Relaxed crystal structures

Rb3BiSe3 (P213), relaxed in HSEsol:
{"group": "P2_13", "cell": {"a": 10.106}, "sites": [["Rb", "4a", 0.0721, 0.0721, 0.0721], ["Rb", "4a", 0.3129, 0.3129, 0.3129], ["Rb", "4a", 0.8211, 0.8211, 0.8211], ["Bi", "4a", 0.5317, 0.5317, 0.5317], ["Se", "12b", 0.0022, 0.2172, 0.3935]]}

Rb2MoSe4 (Pnma), relaxed in HSEsol:
{"group": "Pnma", "cell": {"a": 10.031, "b": 7.176, "c": 12.672}, "sites": [["Rb", "4c", 0.6564, 0.25, 0.3912], ["Rb", "4c", 0.9555, 0.25, 0.6583], ["Mo", "4c", 0.2501, 0.25, 0.426], ["Se", "4c", 0.0257, 0.25, 0.3865], ["Se", "4c", 0.2852, 0.25, 0.6048], ["Se", "8d", 0.3493, 0.9934, 0.3539]]}

RbInSe2 (C2/c), relaxed in HSEsol:
{"group": "C2/c", "cell": {"a": 11.495, "b": 11.497, "c": 16.183, "beta": 100.3}, "sites": [["Rb", "8f", 0.4611, 0.3103, 0.1103], ["Rb", "8f", 0.2897, 0.0548, 0.3852], ["In", "8f", 0.1035, 0.1889, 0.1618], ["In", "8f", 0.1456, 0.4376, 0.3405], ["Se", "4e", 0, 0.0506, 0.25], ["Se", "4e", 0, 0.5759, 0.25], ["Se", "8f", 0.2063, 0.0667, 0.0624], ["Se", "8f", 0.2637, 0.3103, 0.255], ["Se", "8f", 0.0372, 0.3207, 0.4384]]}

RbAuSe2 (P4/mbm), relaxed in HSEsol:
{"group": "P4/mbm", "cell": {"a": 7.945, "c": 3.687}, "sites": [["Rb", "2a", 0, 0, 0], ["Au", "2d", 0, 0.5, 0], ["Se", "4h", 0.1455, 0.6455, 0.5]]}

RbTlSe2 (I-4m2), relaxed in HSEsol:
{"group": "I-4m2", "cell": {"a": 4.137, "c": 14.507}, "sites": [["Rb", "2a", 0, 0, 0], ["Tl", "2c", 0, 0.5, 0.25], ["Se", "4e", 0, 0, 0.3637]]}

RbAuSe (Cmcm), relaxed in HSEsol:
{"group": "Cmcm", "cell": {"a": 6.78, "b": 8.33, "c": 6.835}, "sites": [["Rb", "4c", 0, 0.6342, 0.25], ["Au", "4a", 0, 0, 0], ["Se", "4c", 0, 0.2048, 0.25]]}

RbAgSe2 (P4/mbm), relaxed in HSEsol:
{"group": "P4/mbm", "cell": {"a": 7.922, "c": 3.729}, "sites": [["Rb", "2a", 0, 0, 0], ["Ag", "2d", 0, 0.5, 0], ["Se", "4h", 0.145, 0.645, 0.5]]}

RbTlSe2 (I4/mcm), relaxed in HSEsol:
{"group": "I4/mcm", "cell": {"a": 8.26, "c": 7.113}, "sites": [["Rb", "4a", 0, 0, 0.25], ["Tl", "4b", 0, 0.5, 0.25], ["Se", "8h", 0.1693, 0.6693, 0]]}

RbAuSe2 (Pmmm), relaxed in HSEsol:
{"group": "Pmmm", "cell": {"a": 4.946, "b": 6.861, "c": 3.688}, "sites": [["Rb", "1f", 0.5, 0.5, 0], ["Au", "1a", 0, 0, 0], ["Se", "2n", 0, 0.2374, 0.5]]}

RbAuSe2 (C2/c), relaxed in HSEsol:
{"group": "C2/c", "cell": {"a": 10.643, "b": 6.496, "c": 11.139, "beta": 138.69}, "sites": [["Rb", "4e", 0, 0.577, 0.25], ["Au", "4a", 0, 0, 0], ["Se", "8f", 0.1406, 0.0831, 0.2912]]}
